Relaxed structures from a DFT study of interstitial H in amorphous InGaZnO4 of low density (4.75 g/cm³)

They can include metastable forms and reference structures, such as a clean host or a free molecule. Learned potentials proposed many of the starting structures, and made any amorphous part.

A periodic cell (Ga24HIn24O96Zn24, charge -1), relaxed in r2SCAN:
169
Lattice="13.9776 0 0 0 13.9776 0 0 0 13.9776" pbc="T T T"
In 5.909 4.083 0.048
Zn 8.576 12.699 0.002
O 2.167 1.378 0.197
In 0.617 4.373 0.242
O 13.263 10.227 0.239
O 13.247 0.362 0.338
Zn 4.029 0.631 0.33
O 12.832 3.052 0.303
O 10.507 12.706 0.326
O 2.376 5.704 0.539
O 10.746 5.292 0.748
O 10.21 9.655 0.692
Ga 10.651 7.83 0.835
O 8.81 7.419 0.917
Ga 8.93 5.59 0.99
O 7.56 11.522 1.134
In 11.612 11.065 1.155
In 5.247 7.478 1.375
Zn 10.914 3.571 1.538
O 6.29 9.21 1.477
In 8.344 9.484 1.479
Ga 12.911 1.684 1.635
O 3.358 8.32 1.657
In 0.837 12.101 1.665
Ga 2.033 7.015 1.758
O 0.299 7.652 1.823
O 4.237 11.43 1.882
Ga 6.003 11.009 2.025
O 4.668 0.745 2.051
O 5.764 3.674 2.088
Zn 1.9 1.335 2.233
O 0.269 4.724 2.258
O 1.388 10.227 2.291
O 12.863 12.434 2.272
O 2.869 3.006 2.532
O 11.339 7.338 2.482
Ga 3.17 10.005 2.508
O 2.064 13.452 2.506
O 8.627 4.918 2.696
O 11.568 2.326 2.784
O 0.177 1.793 2.907
Ga 4.633 2.421 2.863
Zn 3.868 13.168 3.015
In 13.055 6.268 3.088
O 12.013 10.031 3.091
O 5.509 6.461 3.165
Ga 1.767 4.23 3.336
Zn 6.771 4.778 3.31
O 2.328 6.122 3.36
Zn 0.025 9.275 3.37
O 8.974 9.592 3.472
O 6.253 10.932 3.866
Ga 12.589 11.633 3.908
In 10.841 8.611 4.109
Ga 3.97 6.078 4.207
In 9.946 5.066 4.314
O 3.609 9.841 4.251
O 12.044 4.92 4.403
In 13.022 2.653 4.536
O 5.094 2.177 4.588
O 13.305 7.774 4.58
Ga 7.726 10.215 4.665
O 0.05 10.898 4.7
O 11.224 12.485 4.717
O 0.819 3.773 4.834
O 3.528 4.471 4.949
O 4.195 13.082 4.867
O 9.903 6.969 5.061
O 6.585 5.183 5.224
Zn 6.262 7.154 5.161
In 4.704 11.19 5.409
O 9.081 3.702 5.579
O 4.397 7.122 5.618
Zn 4.959 0.615 5.729
Zn 5.133 3.71 5.702
Zn 3.303 8.618 5.69
O 7.25 8.698 5.674
O 8.283 11.657 5.68
Zn 11.805 13.904 5.703
O 13.273 1.002 5.885
Zn 10.154 11.434 5.876
O 10.415 9.5 6.048
Zn 2 4.435 6.142
O 6.877 0.554 6.204
O 11.851 3.139 6.396
Zn 0.347 10.45 6.441
Zn 12.326 4.981 6.453
In 13.921 7.523 6.603
In 8.96 7.996 6.607
O 1.617 8.726 6.564
Zn 9.983 2.452 6.689
Ga 7.343 12.841 6.736
In 7.651 4.446 6.919
O 0.282 5.509 6.976
O 3.975 9.948 7.073
O 5.874 11.804 7.055
O 10.634 0.658 7.16
O 5.849 3.516 7.516
O 13.07 9.168 7.5
O 8.445 6.189 7.62
O 4.529 1.207 7.664
O 10.668 11.803 7.71
In 12.555 1.694 7.853
O 2.618 4.327 7.947
O 1.212 11.056 8.003
In 6.799 1.487 8.084
O 11.653 5.818 8.077
O 8.525 2.846 8.21
Ga 2.499 9.612 8.16
In 11.182 9.797 8.166
Zn 3.989 3.035 8.339
O 8.092 13.492 8.312
Ga 9.905 13.351 8.365
Ga 0.91 4.562 8.546
O 9.887 8.193 8.534
Zn 4.771 11.43 8.5
O 0.181 2.858 8.717
Ga 9.967 6.332 8.68
O 13.351 0.158 9.073
O 2.47 13.678 9.134
O 11.247 2.771 9.259
Ga 4.212 0.475 9.372
O 1.501 8.608 9.381
Zn 13.956 9.832 9.368
Ga 1.976 11.986 9.452
H 4.917 12.936 9.531
O 3.365 10.758 9.56
In 1.115 1.198 9.674
Ga 9.519 3.272 9.733
In 12.121 4.572 9.834
O 12.223 10.509 9.81
O 0.068 5.415 9.922
O 5.947 1.248 9.981
O 3.185 2.09 9.976
O 9.884 5.09 10.025
O 10.515 13.45 10.066
In 12.463 12.579 10.161
O 0.581 11.659 10.561
Zn 1.993 8.116 11.119
O 8.902 2.442 11.257
Zn 9.639 0.513 11.413
Zn 0.982 5.504 11.586
O 1.172 1.012 11.711
O 2.725 6.468 11.654
In 6.433 0.879 11.936
O 11.858 4.207 11.887
In 2.919 2.325 12.139
O 11.397 1.004 12.232
O 12.573 12.37 12.242
O 1.489 3.84 12.445
O 0.91 9.052 12.364
O 4.428 0.733 12.502
In 0.241 11.046 12.517
O 8.134 13.744 12.451
O 4.23 3.886 12.808
Ga 11.627 2.693 12.865
Ga 8.563 3.069 13.013
Ga 3.515 5.588 13.053
Zn 11.858 5.699 13.095
O 13.836 6.065 13.159
Ga 0.932 0.275 13.337
O 6.9 2.354 13.302
O 11.669 7.607 13.341
Ga 11.811 13.587 13.342
O 1.31 12.471 13.633
O 7.944 4.726 13.686
O 5.167 6.145 13.835
In 13.657 8.154 13.78
O 10.076 2.687 13.937

A periodic cell (Ga24HIn24O96Zn24, charge -1), relaxed in HSE06:
169
Lattice="13.9776 0 0 0 13.9776 0 0 0 13.9776" pbc="T T T"
In 5.904 4.085 0.037
Zn 8.579 12.689 0
O 2.176 1.349 0.201
In 0.592 4.41 0.227
O 13.224 10.2 0.199
O 13.242 0.382 0.345
Zn 4.022 0.598 0.333
O 12.823 3.068 0.289
O 10.518 12.681 0.317
O 2.357 5.725 0.513
O 10.201 9.647 0.714
O 10.737 5.298 0.75
Ga 10.65 7.824 0.835
O 8.811 7.417 0.92
Ga 8.925 5.59 0.987
O 7.537 11.505 1.115
In 11.617 11.044 1.151
In 5.229 7.474 1.369
In 8.323 9.48 1.444
Zn 10.883 3.563 1.542
O 6.277 9.197 1.45
Ga 12.915 1.719 1.627
O 3.356 8.314 1.695
In 0.852 12.114 1.699
Ga 2.023 7.011 1.755
O 0.293 7.637 1.788
O 4.227 11.417 1.882
Ga 5.988 10.989 2.017
O 4.674 0.74 2.051
O 5.774 3.661 2.068
Zn 1.909 1.334 2.238
O 0.262 4.744 2.241
O 1.377 10.232 2.291
O 12.871 12.396 2.263
O 11.345 7.357 2.487
Ga 3.155 10.006 2.524
O 2.068 13.455 2.539
O 2.88 3.002 2.55
O 8.649 4.906 2.694
O 11.584 2.338 2.791
O 0.186 1.821 2.891
Ga 4.646 2.415 2.858
Zn 3.879 13.169 3.029
In 13.055 6.282 3.096
O 5.513 6.442 3.138
O 11.992 10.027 3.105
Ga 1.749 4.222 3.313
Zn 6.782 4.769 3.295
O 2.348 6.09 3.332
Zn 0.023 9.281 3.393
O 8.917 9.607 3.442
O 6.215 10.912 3.86
Ga 12.575 11.627 3.908
In 10.747 8.639 4.059
Ga 3.981 6.063 4.185
In 9.938 5.092 4.327
O 3.561 9.892 4.276
O 12.02 4.967 4.409
In 13.05 2.622 4.546
O 5.115 2.184 4.58
O 13.431 7.74 4.57
Ga 7.692 10.222 4.661
O 0.03 10.906 4.714
O 11.219 12.486 4.71
O 0.816 3.781 4.821
O 4.199 13.09 4.884
O 3.55 4.481 4.965
O 9.842 7.002 5.023
O 6.606 5.181 5.218
Zn 6.267 7.147 5.164
In 4.69 11.207 5.427
O 9.114 3.746 5.624
O 4.399 7.136 5.572
O 8.261 11.675 5.649
Zn 4.96 0.633 5.736
Zn 5.155 3.715 5.699
Zn 3.323 8.636 5.701
O 7.254 8.702 5.674
Zn 11.767 13.907 5.715
O 13.268 0.973 5.878
Zn 10.128 11.436 5.856
O 10.405 9.501 6.02
Zn 2.012 4.436 6.129
O 6.87 0.558 6.234
O 11.895 3.123 6.381
Zn 12.333 4.976 6.45
Zn 0.378 10.45 6.447
In 13.966 7.526 6.593
In 8.958 8.011 6.605
O 1.643 8.728 6.593
Zn 10.017 2.485 6.734
Ga 7.341 12.843 6.743
In 7.655 4.462 6.929
O 0.277 5.515 6.984
O 3.991 9.949 7.092
O 5.881 11.8 7.058
O 10.649 0.664 7.187
O 5.867 3.524 7.52
O 13.079 9.151 7.485
O 8.435 6.212 7.62
O 4.525 1.224 7.681
O 10.646 11.789 7.69
In 12.584 1.678 7.846
O 2.61 4.322 7.944
O 1.239 11.056 8.018
In 6.795 1.502 8.091
O 11.626 5.808 8.076
In 11.199 9.801 8.138
O 8.517 2.857 8.221
Ga 2.521 9.611 8.181
O 8.108 13.486 8.305
Zn 3.987 3.047 8.367
Ga 9.914 13.337 8.372
Ga 0.899 4.528 8.53
O 9.896 8.21 8.513
Zn 4.806 11.415 8.526
O 0.226 2.803 8.678
Ga 9.954 6.349 8.678
O 13.351 0.152 9.096
O 11.244 2.804 9.212
O 2.478 13.665 9.172
Ga 4.214 0.481 9.379
O 1.522 8.615 9.4
Zn 13.97 9.836 9.356
Ga 1.996 11.969 9.48
O 3.388 10.751 9.582
H 4.927 12.94 9.555
In 1.121 1.175 9.691
Ga 9.519 3.285 9.733
In 12.089 4.593 9.833
O 12.231 10.524 9.773
O 0.054 5.348 9.915
O 5.963 1.233 9.982
O 3.19 2.081 10
O 9.863 5.106 10.021
O 10.523 13.431 10.071
In 12.47 12.573 10.175
O 0.598 11.634 10.58
Zn 2.026 8.139 11.142
O 8.927 2.451 11.256
Zn 9.634 0.5 11.415
Zn 0.992 5.481 11.567
O 2.726 6.457 11.64
O 1.173 1.016 11.725
In 6.425 0.871 11.937
O 11.819 4.202 11.874
In 2.92 2.319 12.153
O 12.607 12.393 12.244
O 11.375 1.001 12.262
O 0.938 9.056 12.397
O 8.116 13.739 12.45
O 4.437 0.73 12.507
O 1.502 3.837 12.471
In 0.254 11.043 12.537
O 4.229 3.883 12.81
Ga 11.604 2.697 12.868
Ga 8.554 3.082 12.999
Ga 3.507 5.58 13.043
Zn 11.834 5.697 13.085
O 13.815 6.063 13.119
Ga 0.924 0.271 13.345
O 6.892 2.373 13.262
O 11.662 7.606 13.343
Ga 11.82 13.583 13.353
O 7.933 4.73 13.69
O 1.29 12.469 13.664
O 5.151 6.143 13.837
In 13.651 8.144 13.761
O 10.056 2.7 13.936

A periodic cell (Ga24HIn24O96Zn24, charge +1), relaxed in r2SCAN:
169
Lattice="13.9776 0 0 0 13.9776 0 0 0 13.9776" pbc="T T T"
In 5.918 4.069 0.068
In 0.568 4.382 0.143
O 12.869 2.98 0.247
O 13.322 10.255 0.221
O 10.543 12.641 0.248
O 13.327 0.283 0.34
O 2.205 1.253 0.256
O 2.331 5.704 0.436
Zn 4.098 0.493 0.46
O 10.252 9.628 0.746
O 10.814 5.27 0.802
Ga 10.671 7.795 0.82
O 8.851 7.372 0.914
Ga 8.976 5.537 1.009
O 7.542 11.427 1.056
In 11.621 11.044 1.173
In 5.205 7.438 1.304
Zn 11.02 3.501 1.53
In 8.354 9.423 1.458
O 4.206 11.17 1.545
In 0.73 12.017 1.457
Ga 13.107 1.67 1.611
O 6.329 9.09 1.566
Ga 1.984 6.925 1.727
O 0.255 7.597 1.703
O 3.307 8.246 1.79
Ga 5.94 10.925 1.882
O 5.938 3.43 2.056
O 0.129 4.709 2.145
O 12.821 12.426 2.234
O 4.307 0.717 2.276
Zn 2.149 1.127 2.331
Ga 3.11 10.018 2.408
O 1.295 10.232 2.36
O 2.908 3.082 2.516
O 11.381 7.43 2.48
O 8.649 4.888 2.713
O 1.805 13.225 2.709
O 0.421 1.944 2.837
O 11.74 2.255 2.765
O 5.413 6.087 2.84
Ga 4.621 2.438 2.874
In 12.99 6.22 3.059
Zn 13.913 9.075 3.08
Ga 1.559 4.067 3.179
O 12.173 10.054 3.234
Zn 6.783 4.71 3.269
O 2.223 5.97 3.292
O 8.989 9.654 3.451
O 6.186 10.929 3.78
Ga 12.686 11.726 3.923
H 4.02 13.521 3.9
Ga 3.93 6.158 3.966
In 10.828 8.659 4.109
Zn 1.941 12.172 4.247
In 9.909 5.098 4.343
O 3.149 10.498 4.258
O 12.001 4.923 4.394
In 13.068 2.608 4.528
O 13.375 7.754 4.511
O 4.482 7.784 4.624
Ga 7.694 10.236 4.601
O 4.904 2.379 4.671
O 11.235 12.476 4.697
O 0.823 3.801 4.824
O 3.898 13.255 4.843
O 0.22 11.588 4.941
O 9.892 7.017 5.05
Zn 6.241 7.222 5.103
O 6.653 5.324 5.209
In 4.77 11.313 5.278
O 3.699 5.075 5.385
Zn 3.202 8.822 5.419
O 9.095 3.736 5.644
O 8.219 11.706 5.61
Zn 5.153 3.929 5.723
O 7.245 8.761 5.672
Zn 11.811 13.897 5.692
Zn 4.837 0.817 5.775
Zn 10.107 11.463 5.829
O 13.317 0.959 5.851
Zn 1.983 4.653 6.049
O 10.413 9.541 6.037
O 6.753 0.628 6.15
O 11.912 3.127 6.369
Zn 12.316 4.991 6.423
In 13.942 7.564 6.532
O 1.639 8.792 6.453
Zn 0.316 10.526 6.464
In 8.955 8.037 6.606
Ga 7.345 12.947 6.634
Zn 10.035 2.498 6.738
O 0.265 5.561 6.933
O 4.085 9.877 6.921
In 7.671 4.504 6.951
O 5.761 12.039 6.961
O 10.673 0.68 7.146
O 13.123 9.255 7.418
O 5.875 3.575 7.552
O 8.431 6.257 7.648
O 4.481 1.343 7.695
O 10.621 11.819 7.669
In 12.613 1.692 7.82
O 2.581 4.425 7.91
O 1.468 11.156 7.876
O 11.639 5.828 8.041
Ga 2.567 9.606 8.028
In 6.787 1.516 8.074
In 11.205 9.838 8.129
O 8.497 2.845 8.237
O 8.098 13.573 8.203
Zn 3.978 3.233 8.278
Zn 4.885 11.131 8.28
Ga 9.912 13.384 8.33
Ga 0.884 4.573 8.5
O 9.931 8.23 8.514
O 0.221 2.844 8.694
Ga 9.976 6.367 8.677
O 13.447 0.157 9.04
O 11.248 2.784 9.187
O 1.577 8.665 9.286
O 2.671 13.675 9.34
Ga 4.149 0.771 9.434
Zn 0.057 9.877 9.361
Ga 2.152 11.952 9.432
O 3.572 10.744 9.492
In 1.15 1.23 9.708
Ga 9.532 3.272 9.736
O 12.293 10.559 9.738
In 12.099 4.587 9.811
O 0.038 5.427 9.869
O 5.919 0.832 9.959
O 3.17 2.26 10.028
O 9.888 5.098 10.004
O 10.534 13.468 10.025
In 12.488 12.623 10.111
O 0.701 11.6 10.457
Zn 2.012 8.061 11.017
O 8.942 2.418 11.251
Zn 9.658 0.493 11.411
Zn 0.997 5.454 11.507
O 2.729 6.425 11.57
O 1.234 0.997 11.721
O 11.832 4.174 11.862
In 6.43 0.771 11.999
O 11.423 0.963 12.222
O 0.843 9.011 12.201
O 12.675 12.403 12.173
In 2.936 2.289 12.267
O 1.484 3.801 12.396
In 0.268 11.016 12.41
O 8.162 13.687 12.435
O 4.456 0.669 12.617
Ga 11.624 2.658 12.841
O 4.233 3.849 12.837
Ga 8.575 3.049 13.009
Ga 3.52 5.562 12.987
O 13.804 6.051 13.038
Zn 11.822 5.67 13.062
O 6.896 2.358 13.212
Ga 0.988 0.218 13.318
O 11.645 7.588 13.299
Ga 11.863 13.556 13.326
O 1.391 12.403 13.524
O 7.966 4.693 13.716
O 5.161 6.136 13.733
In 13.64 8.122 13.654
O 10.095 2.678 13.936
Zn 8.607 12.605 13.941

A periodic cell (Ga24HIn24O96Zn24, charge +1), relaxed in HSE06:
169
Lattice="13.9776 0 0 0 13.9776 0 0 0 13.9776" pbc="T T T"
In 5.913 4.069 0.049
O 12.857 2.992 0.246
In 0.549 4.407 0.15
O 13.302 10.233 0.195
O 10.554 12.619 0.233
O 13.318 0.296 0.339
O 2.212 1.229 0.254
O 2.316 5.723 0.42
Zn 4.086 0.454 0.463
O 10.797 5.273 0.8
Ga 10.675 7.782 0.83
O 10.252 9.615 0.776
O 8.855 7.371 0.923
Ga 8.966 5.537 1.011
O 7.534 11.417 1.036
In 11.629 11.027 1.151
In 5.197 7.439 1.294
In 8.342 9.42 1.429
Zn 10.995 3.495 1.536
O 6.324 9.086 1.52
O 4.208 11.161 1.522
In 0.739 12.029 1.475
Ga 13.095 1.685 1.607
Ga 1.984 6.936 1.718
O 0.258 7.597 1.674
O 3.313 8.25 1.798
Ga 5.938 10.916 1.864
O 5.912 3.457 2.036
O 0.138 4.723 2.151
O 12.825 12.384 2.225
O 4.322 0.717 2.274
Zn 2.15 1.13 2.336
Ga 3.107 10.027 2.395
O 1.296 10.241 2.351
O 2.902 3.067 2.542
O 11.398 7.437 2.489
O 8.657 4.883 2.717
O 1.812 13.222 2.72
O 0.407 1.918 2.834
O 11.748 2.267 2.777
O 5.427 6.125 2.849
Ga 4.627 2.434 2.868
In 12.995 6.221 3.081
Zn 13.907 9.065 3.059
Ga 1.577 4.093 3.183
O 12.164 10.033 3.246
Zn 6.781 4.722 3.256
O 2.249 5.968 3.267
O 8.944 9.664 3.424
O 6.164 10.918 3.767
Ga 12.676 11.704 3.921
H 4.017 13.533 3.914
Ga 3.94 6.153 3.969
In 10.754 8.681 4.064
O 3.162 10.508 4.248
Zn 1.924 12.169 4.258
O 11.961 4.983 4.412
In 9.889 5.126 4.36
In 13.111 2.554 4.531
O 13.501 7.715 4.492
Ga 7.673 10.248 4.595
O 4.948 2.38 4.656
O 4.472 7.748 4.686
O 11.239 12.469 4.692
O 0.815 3.803 4.811
O 0.209 11.569 4.942
O 3.905 13.265 4.854
O 9.818 7.055 5.007
Zn 6.247 7.229 5.128
O 6.658 5.323 5.215
O 3.684 5.022 5.342
In 4.77 11.337 5.269
Zn 3.212 8.851 5.422
O 8.209 11.732 5.573
O 9.134 3.789 5.708
Zn 5.167 3.929 5.721
O 7.25 8.78 5.681
Zn 11.775 13.895 5.705
Zn 4.843 0.839 5.782
Zn 10.091 11.462 5.814
O 13.319 0.917 5.851
O 10.408 9.54 6.011
Zn 1.98 4.636 6.054
O 6.752 0.635 6.179
O 11.967 3.105 6.349
Zn 12.32 4.981 6.421
In 0.005 7.564 6.514
O 1.659 8.799 6.477
Zn 0.335 10.522 6.479
In 8.954 8.055 6.604
Ga 7.348 12.952 6.635
Zn 10.08 2.54 6.796
O 0.26 5.568 6.946
O 4.088 9.894 6.923
O 5.779 12.022 6.946
In 7.666 4.523 6.968
O 10.686 0.683 7.171
O 13.125 9.231 7.397
O 5.878 3.593 7.559
O 8.417 6.283 7.649
O 4.483 1.365 7.709
O 10.594 11.803 7.658
In 12.643 1.674 7.809
O 2.573 4.426 7.915
O 1.471 11.148 7.909
O 11.609 5.813 8.041
Ga 2.586 9.609 8.043
In 6.783 1.527 8.084
In 11.221 9.84 8.104
O 8.106 13.569 8.198
O 8.471 2.858 8.258
Zn 3.983 3.256 8.316
Zn 4.935 11.094 8.28
Ga 9.915 13.372 8.334
Ga 0.873 4.546 8.493
O 9.939 8.247 8.496
O 0.262 2.796 8.661
Ga 9.962 6.383 8.675
O 13.441 0.156 9.066
O 11.224 2.823 9.125
O 1.607 8.672 9.302
Ga 4.15 0.779 9.437
Zn 0.083 9.892 9.352
O 2.68 13.672 9.356
O 3.604 10.751 9.494
Ga 2.178 11.943 9.457
In 1.156 1.209 9.721
Ga 9.519 3.291 9.739
O 12.312 10.58 9.694
In 12.064 4.601 9.808
O 0.02 5.359 9.874
O 5.921 0.833 9.96
O 3.174 2.254 10.049
O 9.865 5.118 10.004
O 10.534 13.451 10.028
In 12.483 12.62 10.119
O 0.734 11.583 10.485
Zn 2.038 8.076 11.037
O 8.964 2.431 11.255
Zn 9.651 0.488 11.409
Zn 0.994 5.427 11.507
O 2.72 6.411 11.564
O 1.236 1.002 11.729
O 11.796 4.166 11.849
In 6.419 0.768 11.998
O 11.404 0.962 12.244
O 0.857 9.009 12.226
O 12.693 12.407 12.169
In 2.935 2.285 12.281
O 1.491 3.795 12.438
In 0.277 11.009 12.423
O 8.142 13.687 12.428
O 4.463 0.666 12.621
Ga 11.606 2.66 12.848
O 4.229 3.848 12.835
Ga 8.568 3.059 13.001
Ga 3.509 5.555 12.983
O 13.783 6.041 13.024
Zn 11.8 5.667 13.054
O 6.889 2.373 13.176
Ga 0.98 0.218 13.321
O 11.64 7.588 13.305
Ga 11.869 13.55 13.323
O 1.369 12.403 13.543
In 13.632 8.111 13.639
O 7.955 4.694 13.72
O 5.145 6.134 13.737
O 10.078 2.683 13.939
Zn 8.61 12.603 13.93

A periodic cell (Ga24HIn24O96Zn24, charge +1), relaxed in r2SCAN:
169
Lattice="13.9776 0 0 0 13.9776 0 0 0 13.9776" pbc="T T T"
O 2.196 1.312 0.003
In 5.831 4.042 0.014
Zn 8.637 12.628 0.024
H 5.553 0.229 0.21
O 13.24 0.363 0.348
O 12.779 3.091 0.303
In 0.465 4.536 0.262
O 13.336 10.389 0.254
O 10.569 12.672 0.282
O 2.294 5.771 0.519
Zn 3.478 13.857 0.523
O 10.696 5.354 0.683
O 10.219 9.655 0.77
Ga 8.87 5.588 0.939
O 8.768 7.423 0.922
Ga 10.621 7.805 0.871
In 11.614 11.072 1.214
O 7.584 11.525 1.167
In 5.255 7.491 1.353
Zn 10.864 3.621 1.504
O 6.276 9.232 1.526
In 8.335 9.481 1.508
In 0.775 12.051 1.549
Ga 12.882 1.72 1.619
O 3.37 8.351 1.66
Ga 2.025 7.07 1.768
O 0.286 7.702 1.844
O 4.241 11.473 1.907
O 4.62 0.677 1.999
O 5.766 3.606 2.045
Ga 6.009 11.045 2.037
Zn 1.87 1.387 2.124
O 2.203 13.45 2.096
O 0.229 4.746 2.291
O 1.402 10.265 2.323
O 12.885 12.462 2.311
O 2.86 3.01 2.456
O 11.32 7.328 2.514
Ga 3.183 10.031 2.513
O 8.637 4.885 2.65
Ga 4.617 2.343 2.78
O 11.561 2.392 2.766
O 0.177 1.757 2.869
In 13.055 6.305 3.132
O 5.531 6.421 3.108
O 12.049 10.042 3.119
Zn 3.87 13.213 3.113
Zn 6.777 4.738 3.247
Ga 1.781 4.232 3.307
O 2.34 6.124 3.334
Zn 0.048 9.303 3.42
O 8.972 9.622 3.5
O 6.242 10.993 3.893
Ga 12.615 11.65 3.943
Ga 3.998 6.038 4.149
In 10.837 8.631 4.12
In 9.93 5.097 4.285
O 3.587 9.848 4.268
O 12.028 4.946 4.414
O 5.043 2.131 4.538
In 13.013 2.699 4.501
O 13.303 7.807 4.615
Ga 7.707 10.224 4.675
O 0.075 10.925 4.742
O 11.208 12.477 4.71
O 0.827 3.774 4.8
O 3.522 4.446 4.909
O 4.052 13.06 4.961
O 9.867 6.991 5.051
Zn 6.284 7.129 5.13
O 6.592 5.146 5.175
In 4.688 11.171 5.419
Zn 5.169 3.69 5.601
O 9.087 3.721 5.568
O 4.417 7.079 5.564
Zn 3.293 8.542 5.631
Zn 11.787 13.934 5.638
Zn 4.927 0.605 5.697
O 7.224 8.701 5.669
O 8.275 11.626 5.746
O 13.255 1.026 5.818
Zn 10.162 11.429 5.888
Zn 1.983 4.499 6.099
O 10.446 9.501 6.071
O 6.79 0.509 6.237
O 11.848 3.16 6.383
Zn 12.287 5.009 6.447
Zn 0.4 10.49 6.479
Zn 9.986 2.453 6.641
In 13.896 7.545 6.632
In 8.948 8.024 6.606
O 1.638 8.693 6.564
Ga 7.34 12.821 6.767
In 7.658 4.455 6.899
O 0.264 5.522 6.954
O 10.63 0.671 7.123
O 4.063 9.776 7.079
O 5.835 11.827 7.098
O 5.86 3.509 7.474
O 8.418 6.21 7.606
O 13.127 9.231 7.551
O 4.505 1.306 7.74
O 10.666 11.807 7.727
In 12.567 1.711 7.796
O 2.608 4.412 7.915
O 1.458 11.1 7.927
In 6.779 1.452 8.106
O 11.636 5.865 8.067
Ga 2.527 9.524 8.116
O 8.477 2.81 8.203
Zn 4.011 3.207 8.204
In 11.194 9.805 8.189
Ga 9.921 13.376 8.343
O 8.095 13.529 8.319
Zn 4.893 11.015 8.421
Ga 0.887 4.566 8.516
O 9.874 8.215 8.537
O 0.239 2.828 8.635
Ga 9.937 6.353 8.667
O 13.413 0.121 8.946
O 11.261 2.779 9.233
O 1.54 8.649 9.411
Zn 0.005 9.844 9.404
O 2.641 13.65 9.415
Ga 4.104 0.763 9.453
Ga 2.144 11.912 9.46
In 1.096 1.178 9.63
O 3.545 10.717 9.624
Ga 9.517 3.257 9.69
In 12.081 4.607 9.82
O 12.246 10.532 9.835
O 0.039 5.411 9.886
O 9.849 5.078 9.982
O 10.579 13.503 10.023
O 5.847 0.767 10.067
O 3.121 2.235 10.097
In 12.498 12.603 10.088
O 0.669 11.613 10.471
O 8.884 2.417 11.203
Zn 2.027 8.166 11.157
Zn 9.721 0.552 11.38
Zn 0.904 5.63 11.563
O 2.699 6.483 11.64
O 0.997 1.124 11.655
O 11.816 4.285 11.877
In 6.547 0.636 12.006
O 11.423 1.064 12.239
In 2.631 2.505 12.211
O 12.763 12.556 12.168
O 0.906 9.095 12.373
In 0.293 11.09 12.448
O 1.244 3.951 12.456
O 8.311 13.685 12.46
O 4.093 3.882 12.833
Ga 11.584 2.768 12.854
Ga 8.499 3.073 12.944
Zn 11.792 5.818 13.029
O 6.809 2.35 13.121
Ga 3.464 5.639 13.07
O 13.771 6.202 13.127
Ga 0.804 0.274 13.226
Ga 11.817 13.612 13.308
O 11.642 7.718 13.363
O 5.123 13.854 13.382
O 1.413 12.522 13.541
O 7.859 4.699 13.667
O 5.122 6.126 13.834
In 13.63 8.255 13.814
O 10.013 2.741 13.895
